Relaxed structures from a DFT study of the reaction Cl* + H* → HCl(g) (recombinative desorption) at neighbouring atoms of two dimers in one row (Si-Cl and Si-H) on otherwise H-covered Si(001)-2×1, with one Ge atom just under the site

They can include metastable forms and reference structures, such as a clean host or a free molecule. Learned potentials proposed many of the starting structures, and made any amorphous part.

A slab (GeH46Si111), relaxed in r2SCAN+rVV10 with the first 64 atoms held:
158
Lattice="15.3748 0 0 0 15.3748 0 0 0 25" pbc="T T F"
H 1.922 0.789 6
H 5.766 0.789 6
H 9.609 0.789 6
H 13.453 0.789 6
H 1.922 3.055 6
H 5.766 3.055 6
H 9.609 3.055 6
H 13.453 3.055 6
H 1.922 4.633 6
H 5.766 4.633 6
H 9.609 4.633 6
H 13.453 4.633 6
H 1.922 6.899 6
H 5.766 6.899 6
H 9.609 6.899 6
H 13.453 6.899 6
H 1.922 8.476 6
H 5.766 8.476 6
H 9.609 8.476 6
H 13.453 8.476 6
H 1.922 10.742 6
H 5.766 10.742 6
H 9.609 10.742 6
H 13.453 10.742 6
H 1.922 12.32 6
H 5.766 12.32 6
H 9.609 12.32 6
H 13.453 12.32 6
H 1.922 14.586 6
H 5.766 14.586 6
H 9.609 14.586 6
H 13.453 14.586 6
Si 1.922 1.922 6.968
Si 5.766 1.922 6.968
Si 9.609 1.922 6.968
Si 13.453 1.922 6.968
Si 1.922 5.766 6.968
Si 5.766 5.766 6.968
Si 9.609 5.766 6.968
Si 13.453 5.766 6.968
Si 1.922 9.609 6.968
Si 5.766 9.609 6.968
Si 9.609 9.609 6.968
Si 13.453 9.609 6.968
Si 1.922 13.453 6.968
Si 5.766 13.453 6.968
Si 9.609 13.453 6.968
Si 13.453 13.453 6.968
Si 0 1.922 8.327
Si 3.844 1.922 8.327
Si 7.687 1.922 8.327
Si 11.531 1.922 8.327
Si 0 5.766 8.327
Si 3.844 5.766 8.327
Si 7.687 5.766 8.327
Si 11.531 5.766 8.327
Si 0 9.609 8.327
Si 3.844 9.609 8.327
Si 7.687 9.609 8.327
Si 11.531 9.609 8.327
Si 0 13.453 8.327
Si 3.844 13.453 8.327
Si 7.687 13.453 8.327
Si 11.531 13.453 8.327
Si 3.873 0.001 9.678
Si 7.654 0.001 9.68
Si 11.574 0 9.677
Si 15.347 0.001 9.68
Si 3.877 3.842 9.685
Si 7.654 3.844 9.685
Si 11.566 3.842 9.681
Si 15.34 3.843 9.684
Si 3.868 7.686 9.681
Si 7.649 7.691 9.692
Si 11.546 7.698 9.703
Si 15.336 7.686 9.683
Si 3.881 11.527 9.685
Si 7.66 11.528 9.686
Si 11.573 11.528 9.68
Si 15.347 11.53 9.682
Si 9.615 0.026 10.941
Si 1.924 0 10.958
Si 1.921 3.843 10.957
Si 9.612 3.856 10.952
Si 1.915 7.682 10.956
Si 9.585 7.71 11
Si 1.926 11.527 10.958
Si 9.621 11.527 10.956
Si 5.761 0.007 11.114
Si 13.462 0.003 11.119
Si 5.765 3.842 11.128
Si 13.453 3.847 11.126
Si 5.751 7.672 11.123
Si 13.45 7.68 11.127
Si 5.772 11.512 11.128
Si 13.461 11.524 11.123
Si 9.643 13.465 12.236
Si 1.924 1.922 12.273
Si 9.614 1.934 12.272
Si 1.912 5.763 12.275
Si 9.615 5.767 12.276
Si 1.921 9.604 12.272
Si 1.927 13.451 12.271
Si 9.62 9.656 12.353
Si 5.768 1.917 12.529
Si 13.458 1.921 12.522
Si 5.753 5.758 12.529
Si 13.44 5.763 12.537
Si 5.754 9.586 12.533
Si 13.467 9.601 12.525
Si 5.742 13.452 12.495
Si 13.476 13.454 12.511
Si 7.781 13.472 13.697
Si 11.45 13.46 13.742
Si 0.111 1.92 13.766
Si 3.736 1.922 13.768
Si 7.803 1.901 13.767
Si 11.43 1.926 13.762
Si 0.101 5.762 13.768
Si 3.726 5.762 13.764
Ge 7.795 5.795 13.813
Si 11.41 5.776 13.776
Si 0.115 9.603 13.77
Si 3.726 9.596 13.771
Si 11.469 9.56 13.801
Si 0.119 13.451 13.766
Si 3.735 13.451 13.769
Si 7.729 9.425 13.861
Si 8.521 11.454 14.559
Si 10.873 11.52 14.942
Si 0.721 -0.001 14.986
Si 3.129 0 14.987
Si 0.715 3.841 14.987
Si 3.123 3.842 14.987
Si 8.41 3.806 15.006
Si 10.816 3.84 14.988
Si 0.714 7.68 14.991
Si 3.121 7.677 14.994
Si 10.764 7.673 15.024
Si 0.723 11.527 14.985
Si 3.132 11.525 14.985
Si 8.43 15.347 14.975
Si 10.834 15.368 14.975
Si 8.337 7.645 15.275
H 0.178 3.836 16.38
H 3.659 3.843 16.38
H 7.891 3.782 16.406
H 11.368 3.831 16.376
H 0.173 7.686 16.383
H 3.66 7.68 16.385
H 11.422 7.664 16.365
H 0.189 11.531 16.379
H 3.666 11.529 16.379
H 11.209 11.583 16.394
H 7.878 15.31 16.361
H 0.184 15.37 16.379
H 3.665 15.372 16.38
H 11.362 15.354 16.371

A slab (GeH46Si111), relaxed in r2SCAN+rVV10 with the first 64 atoms held:
158
Lattice="15.3748 0 0 0 15.3748 0 0 0 25" pbc="T T F"
H 1.922 0.789 6
H 5.766 0.789 6
H 9.609 0.789 6
H 13.453 0.789 6
H 1.922 3.055 6
H 5.766 3.055 6
H 9.609 3.055 6
H 13.453 3.055 6
H 1.922 4.633 6
H 5.766 4.633 6
H 9.609 4.633 6
H 13.453 4.633 6
H 1.922 6.899 6
H 5.766 6.899 6
H 9.609 6.899 6
H 13.453 6.899 6
H 1.922 8.476 6
H 5.766 8.476 6
H 9.609 8.476 6
H 13.453 8.476 6
H 1.922 10.742 6
H 5.766 10.742 6
H 9.609 10.742 6
H 13.453 10.742 6
H 1.922 12.32 6
H 5.766 12.32 6
H 9.609 12.32 6
H 13.453 12.32 6
H 1.922 14.586 6
H 5.766 14.586 6
H 9.609 14.586 6
H 13.453 14.586 6
Si 1.922 1.922 6.968
Si 5.766 1.922 6.968
Si 9.609 1.922 6.968
Si 13.453 1.922 6.968
Si 1.922 5.766 6.968
Si 5.766 5.766 6.968
Si 9.609 5.766 6.968
Si 13.453 5.766 6.968
Si 1.922 9.609 6.968
Si 5.766 9.609 6.968
Si 9.609 9.609 6.968
Si 13.453 9.609 6.968
Si 1.922 13.453 6.968
Si 5.766 13.453 6.968
Si 9.609 13.453 6.968
Si 13.453 13.453 6.968
Si 0 1.922 8.327
Si 3.844 1.922 8.327
Si 7.687 1.922 8.327
Si 11.531 1.922 8.327
Si 0 5.766 8.327
Si 3.844 5.766 8.327
Si 7.687 5.766 8.327
Si 11.531 5.766 8.327
Si 0 9.609 8.327
Si 3.844 9.609 8.327
Si 7.687 9.609 8.327
Si 11.531 9.609 8.327
Si 0 13.453 8.327
Si 3.844 13.453 8.327
Si 7.687 13.453 8.327
Si 11.531 13.453 8.327
Si 3.878 0.001 9.684
Si 7.656 0 9.684
Si 11.567 0 9.681
Si 15.344 0 9.682
Si 3.874 3.842 9.682
Si 7.655 3.844 9.685
Si 11.566 3.843 9.682
Si 15.341 3.843 9.683
Si 3.873 7.688 9.682
Si 7.656 7.687 9.688
Si 11.56 7.689 9.687
Si 15.34 7.687 9.683
Si 3.877 11.531 9.684
Si 7.656 11.53 9.686
Si 11.561 11.53 9.687
Si 15.342 11.532 9.683
Si 1.923 0 10.958
Si 9.614 0.003 10.954
Si 1.92 3.843 10.957
Si 9.612 3.842 10.956
Si 1.919 7.688 10.957
Si 9.607 7.692 10.97
Si 1.922 11.531 10.958
Si 9.607 11.528 10.968
Si 5.766 0.002 11.125
Si 13.457 0 11.121
Si 5.761 3.839 11.122
Si 13.454 3.843 11.124
Si 5.761 7.689 11.123
Si 13.452 7.687 11.126
Si 5.766 11.531 11.127
Si 13.454 11.532 11.124
Si 1.923 1.922 12.274
Si 9.614 1.921 12.273
Si 1.912 5.765 12.272
Si 9.627 5.765 12.27
Si 1.92 9.609 12.273
Si 9.614 9.61 12.302
Si 1.923 13.453 12.273
Si 9.614 13.455 12.272
Si 5.767 1.922 12.53
Si 13.456 1.92 12.523
Si 5.73 5.764 12.511
Si 13.453 5.763 12.527
Si 5.757 9.608 12.53
Si 13.458 9.611 12.524
Si 5.762 13.454 12.524
Si 13.457 13.455 12.523
Si 0.11 1.921 13.766
Si 3.734 1.922 13.769
Si 7.802 1.913 13.767
Si 11.428 1.919 13.764
Si 0.105 5.765 13.768
Si 3.718 5.765 13.767
Ge 7.77 5.753 13.788
Si 11.428 5.762 13.77
Si 0.109 9.61 13.767
Si 3.729 9.609 13.77
Si 7.774 9.616 13.79
Si 11.44 9.612 13.778
Si 0.11 13.454 13.766
Si 3.734 13.453 13.768
Si 7.793 13.462 13.757
Si 11.428 13.457 13.763
Si 8.426 11.546 14.937
Si 0.718 0 14.986
Si 3.126 0 14.988
Si 10.817 -0.001 14.985
Si 0.713 3.842 14.987
Si 3.121 3.842 14.988
Si 8.423 3.805 15.013
Si 10.827 3.836 14.991
Si 0.712 7.688 14.987
Si 3.12 7.687 14.988
Si 8.435 7.709 14.973
Si 10.835 7.689 14.991
Si 0.717 11.532 14.986
Si 3.125 11.532 14.988
Si 10.824 11.538 14.984
Si 8.409 15.371 14.986
H 0.182 0 16.38
H 3.661 0 16.381
H 11.353 0 16.379
H 0.177 3.84 16.38
H 3.658 3.847 16.381
H 7.892 3.8 16.408
H 11.374 3.836 16.38
H 0.175 7.688 16.38
H 3.657 7.684 16.381
H 11.376 7.679 16.381
H 0.18 11.532 16.38
H 3.66 11.532 16.382
H 11.352 11.549 16.38
H 7.871 15.372 16.378
